Relaxed structures: P63/mmc InGaO3(10-12) on F-43m CdTe(110)

2 cells of InGaO3(10-12) on 3 of CdTe(110), with [1-210] along [001]; the film is strained by +3.9% and −1.8% in the plane and −0.5% along its normal. The learned potential PET-MAD placed the film on the substrate, for up to three pairs of terminations. DFT then relaxed up to 6 Å on each side of the interface, with the rest of the substrate held and the rest of the film rigid, and the same atoms of each slab alone.

The interface (30 Cd, 28 Ga, 28 In, 84 O and 30 Te atoms), relaxed in r2SCAN+rVV10:
200
Lattice="0 6.5269 0 -13.8457 0 0 0 0 53.76" pbc="T T F"
Te -9.233 5.041 6.637
Te -4.618 5.041 6.637
Te -0.002 5.041 6.637
Cd -11.542 3.733 7.443
Cd -6.927 3.733 7.443
Cd -2.311 3.733 7.443
Cd -9.231 6.459 9.057
Cd -4.616 6.459 9.057
Cd -0.001 6.459 9.057
Te -11.541 1.579 9.185
Te -6.926 1.579 9.185
Te -2.31 1.579 9.185
Cd -11.538 3.264 11.447
Cd -6.923 3.264 11.447
Cd -2.308 3.264 11.447
Te -9.23 4.895 11.447
Te -4.615 4.895 11.447
Te 0 4.895 11.447
Cd -9.23 0 13.755
Cd -4.615 0 13.755
Cd 0 0 13.755
Te -11.538 1.632 13.755
Te -6.923 1.632 13.755
Te -2.308 1.632 13.755
Cd -11.538 3.264 16.062
Cd -6.923 3.264 16.062
Cd -2.308 3.264 16.062
Te -9.23 4.895 16.062
Te -4.615 4.895 16.062
Te 0 4.895 16.062
Cd -9.23 0 18.37
Cd -4.615 0 18.37
Cd 0 0 18.37
Te -11.538 1.632 18.37
Te -6.923 1.632 18.37
Te -2.308 1.632 18.37
Cd -11.538 3.264 20.678
Cd -6.923 3.264 20.678
Cd -2.308 3.264 20.678
Te -9.23 4.895 20.678
Te -4.615 4.895 20.678
Te 0 4.895 20.678
Cd -9.23 0 22.985
Cd -4.615 0 22.985
Cd 0 0 22.985
Te -11.538 1.632 22.985
Te -6.923 1.632 22.985
Te -2.308 1.632 22.985
Te -13.735 4.726 25.133
Te -4.647 4.754 25.177
Cd -11.368 3.242 25.294
Cd -2.284 3.238 25.297
Te -9.109 4.878 25.346
Cd -6.9 3.085 25.46
Cd -4.528 0.044 27.247
Cd -0.072 6.497 27.201
Cd -9.048 0.396 27.285
Te -2.232 1.599 27.48
Te -11.514 1.625 27.614
Te -6.77 1.688 28.018
O -4.19 5.695 29.215
O -4.485 2.402 29.373
O -0.181 5.656 29.384
O -0.155 2.376 29.594
O -9.24 0.655 30.005
O -9.209 3.963 30.022
Ga -13.769 4.034 30.195
Ga -13.779 0.731 30.265
In -10.605 2.326 30.343
In -3.848 0.786 30.434
In -3.945 4.034 30.372
In -10.436 5.587 30.661
O -11.973 4.046 30.821
O -12.003 0.633 30.901
Ga -7.57 0.739 30.925
Ga -7.647 3.951 31.055
O -5.811 0.693 31.634
O -5.862 4.011 31.622
O -1.15 0.707 31.726
O -1.092 4.017 31.716
O -8.113 5.628 31.831
O -3.372 5.607 31.829
O -8.052 2.309 31.852
O -3.343 2.388 31.873
O -10.64 2.35 32.624
Ga -1.521 2.371 32.581
Ga -1.537 5.611 32.604
O -10.636 5.591 32.786
In -5.185 2.35 33.005
In -5.17 5.615 33.018
In -12.038 0.72 33.077
In -12.059 3.965 33.057
O -13.496 2.347 33.404
O -13.492 5.613 33.421
Ga -8.863 2.333 33.534
Ga -8.822 5.607 33.581
O -4.617 0.718 34.348
O -7.002 2.344 34.295
O -2.311 2.344 34.345
O -4.623 3.978 34.343
O -7.004 5.609 34.3
O -2.334 5.605 34.338
O -9.272 0.719 34.393
O -9.255 3.957 34.394
O -11.945 0.723 35.23
Ga -2.765 0.712 35.189
O -11.945 3.986 35.23
Ga -2.765 3.975 35.189
In -6.442 0.716 35.626
In -13.366 2.341 35.628
In -6.442 3.98 35.626
In -13.366 5.604 35.628
O -0.942 0.698 36.026
O -0.942 3.961 36.026
Ga -10.122 0.712 36.061
Ga -10.122 3.975 36.061
O -8.288 0.705 36.876
O -3.617 0.711 36.898
O -10.555 2.344 36.934
O -8.288 3.968 36.876
O -3.617 3.974 36.898
O -10.555 5.608 36.934
O -5.889 2.361 36.957
O -5.889 5.625 36.957
Ga -4.055 2.343 37.769
O -13.234 2.354 37.811
O -13.234 5.618 37.811
Ga -4.055 5.607 37.769
In -0.809 0.709 38.208
In -7.731 2.348 38.207
In -0.809 3.973 38.208
In -7.731 5.611 38.207
Ga -11.411 2.343 38.641
O -2.231 2.329 38.607
Ga -11.411 5.607 38.641
O -2.231 5.593 38.607
O -11.844 0.713 39.514
O -7.178 0.73 39.538
O -9.577 2.337 39.457
O -4.906 2.343 39.479
O -11.844 3.976 39.514
O -7.178 3.993 39.538
O -9.577 5.6 39.457
O -4.906 5.606 39.479
Ga -5.344 0.712 40.35
O -0.678 0.723 40.391
Ga -5.344 3.975 40.35
O -0.678 3.986 40.391
In -9.02 0.716 40.787
In -2.099 2.341 40.789
In -9.02 3.98 40.787
In -2.099 5.604 40.789
Ga -12.7 0.712 41.222
O -3.521 0.698 41.188
Ga -12.7 3.975 41.222
O -3.521 3.961 41.188
O -6.218 0.713 41.996
O -6.218 3.976 41.996
O -10.836 0.713 42.081
O -13.123 2.345 42.1
O -8.475 2.348 42.131
O -10.836 3.977 42.081
O -13.123 5.608 42.1
O -8.475 5.612 42.131
Ga -6.627 2.344 42.789
Ga -6.627 5.608 42.789
O -1.973 2.339 42.993
O -1.973 5.603 42.993
In -3.364 0.708 43.354
In -10.355 2.345 43.419
In -3.364 3.971 43.354
In -10.355 5.609 43.419
O -4.805 2.34 43.637
O -4.805 5.604 43.637
Ga -0.074 2.341 43.871
Ga -0.074 5.604 43.871
O -7.288 2.345 44.544
O -7.288 5.609 44.544
O -12.102 2.34 44.641
O -12.102 5.604 44.641
O -0.567 0.709 44.692
O -0.567 3.972 44.692
O -9.601 0.714 44.81
O -9.601 3.978 44.81
Ga -7.836 0.713 45.316
Ga -7.836 3.976 45.316
O -3.571 0.709 45.611
O -3.571 3.972 45.611
In -5.045 2.344 45.773
In -5.045 5.607 45.773
In -11.555 0.723 46.17
In -11.555 3.987 46.17
Ga -1.708 0.709 46.262
Ga -1.708 3.973 46.262
O -6.308 0.713 46.408
O -6.308 3.977 46.408
O -1.486 2.341 46.955
O -1.486 5.605 46.955
O -11.194 2.357 47.266
O -11.194 5.62 47.266

The strained slab of P63/mmc InGaO3(10-12) alone (28 Ga, 28 In and 84 O atoms), relaxed in r2SCAN+rVV10:
140
Lattice="0 6.5269 0 -13.8457 0 0 0 0 32" pbc="T T F"
O -4.074 2.24 6.921
O -4.61 5.503 7.085
O -0.071 2.241 7.257
O -0.128 5.504 7.277
O -9.151 0.608 7.847
O -9.151 3.872 7.847
Ga -13.732 0.611 7.963
In -3.963 0.605 8.049
Ga -13.732 3.87 7.963
In -3.962 3.875 8.049
In -10.418 2.24 8.446
In -10.414 5.504 8.448
O -11.888 0.604 8.619
O -11.888 3.877 8.619
Ga -7.617 0.607 8.919
Ga -7.617 3.874 8.919
O -5.854 0.63 9.44
O -5.854 3.85 9.44
O -1.04 0.614 9.525
O -1.04 3.867 9.525
O -3.366 2.241 9.617
O -3.336 5.505 9.575
O -8.149 2.241 9.695
O -8.138 5.504 9.698
Ga -1.555 2.24 10.342
Ga -1.533 5.504 10.34
O -10.646 2.241 10.585
O -10.643 5.504 10.587
In -5.102 2.24 10.826
In -5.091 5.503 10.798
In -12.091 0.61 10.874
In -12.091 3.872 10.874
O -13.485 2.24 11.236
O -13.486 5.504 11.231
Ga -8.828 2.24 11.435
Ga -8.824 5.504 11.437
O -6.978 2.24 12.107
O -2.324 2.237 12.133
O -6.974 5.503 12.1
O -2.325 5.5 12.121
O -9.232 0.609 12.231
O -4.606 0.6 12.157
O -9.233 3.872 12.231
O -4.606 3.88 12.157
O -11.929 0.617 13.044
Ga -2.75 0.606 13.003
O -11.929 3.881 13.044
Ga -2.75 3.87 13.003
In -6.426 0.611 13.44
In -13.35 2.235 13.442
In -6.426 3.874 13.44
In -13.35 5.499 13.442
O -0.927 0.592 13.84
O -0.927 3.855 13.84
Ga -10.106 0.606 13.874
Ga -10.106 3.87 13.874
O -8.273 0.599 14.69
O -3.601 0.605 14.712
O -10.539 2.239 14.748
O -8.273 3.863 14.69
O -3.601 3.869 14.712
O -10.539 5.502 14.748
O -5.874 2.256 14.771
O -5.874 5.519 14.771
O -13.219 2.249 15.625
Ga -4.039 2.238 15.583
O -13.219 5.512 15.625
Ga -4.039 5.501 15.583
In -0.794 0.604 16.022
In -7.716 2.242 16.021
In -0.794 3.867 16.022
In -7.716 5.506 16.021
O -2.216 2.224 16.421
O -2.216 5.487 16.421
Ga -11.395 2.238 16.455
Ga -11.395 5.501 16.455
O -11.828 0.607 17.328
O -9.562 2.231 17.271
O -4.89 2.237 17.293
O -11.828 3.871 17.328
O -9.562 5.495 17.271
O -4.89 5.501 17.293
O -7.163 0.624 17.352
O -7.163 3.888 17.352
Ga -5.328 0.606 18.164
O -0.662 0.617 18.205
Ga -5.328 3.87 18.164
O -0.662 3.881 18.205
In -9.005 0.611 18.601
In -2.083 2.235 18.603
In -9.005 3.874 18.601
In -2.083 5.499 18.603
Ga -12.684 0.606 19.036
O -3.505 0.592 19.002
Ga -12.684 3.87 19.036
O -3.505 3.855 19.002
O -6.202 0.607 19.81
O -6.202 3.87 19.81
O -10.82 0.608 19.895
O -13.107 2.239 19.914
O -8.459 2.243 19.945
O -10.82 3.871 19.895
O -13.107 5.503 19.914
O -8.459 5.506 19.945
Ga -6.612 2.239 20.603
Ga -6.612 5.502 20.603
O -1.957 2.234 20.807
O -1.957 5.497 20.807
In -3.348 0.602 21.168
In -10.339 2.24 21.233
In -3.348 3.866 21.168
In -10.339 5.503 21.233
O -4.789 2.235 21.451
O -4.789 5.498 21.451
Ga -0.058 2.235 21.685
Ga -0.058 5.499 21.685
O -7.272 2.24 22.358
O -7.272 5.503 22.358
O -0.551 0.603 22.506
O -12.086 2.235 22.456
O -0.551 3.867 22.506
O -12.086 5.498 22.456
O -9.586 0.609 22.624
O -9.586 3.872 22.624
Ga -7.82 0.607 23.13
Ga -7.82 3.871 23.13
O -3.555 0.603 23.425
O -3.555 3.867 23.425
In -5.029 2.238 23.587
In -5.029 5.502 23.587
In -11.539 0.618 23.984
In -11.539 3.881 23.984
Ga -1.692 0.604 24.076
Ga -1.692 3.867 24.076
O -6.292 0.608 24.222
O -6.292 3.871 24.222
O -1.47 2.236 24.769
O -1.47 5.499 24.769
O -11.178 2.251 25.08
O -11.178 5.515 25.08
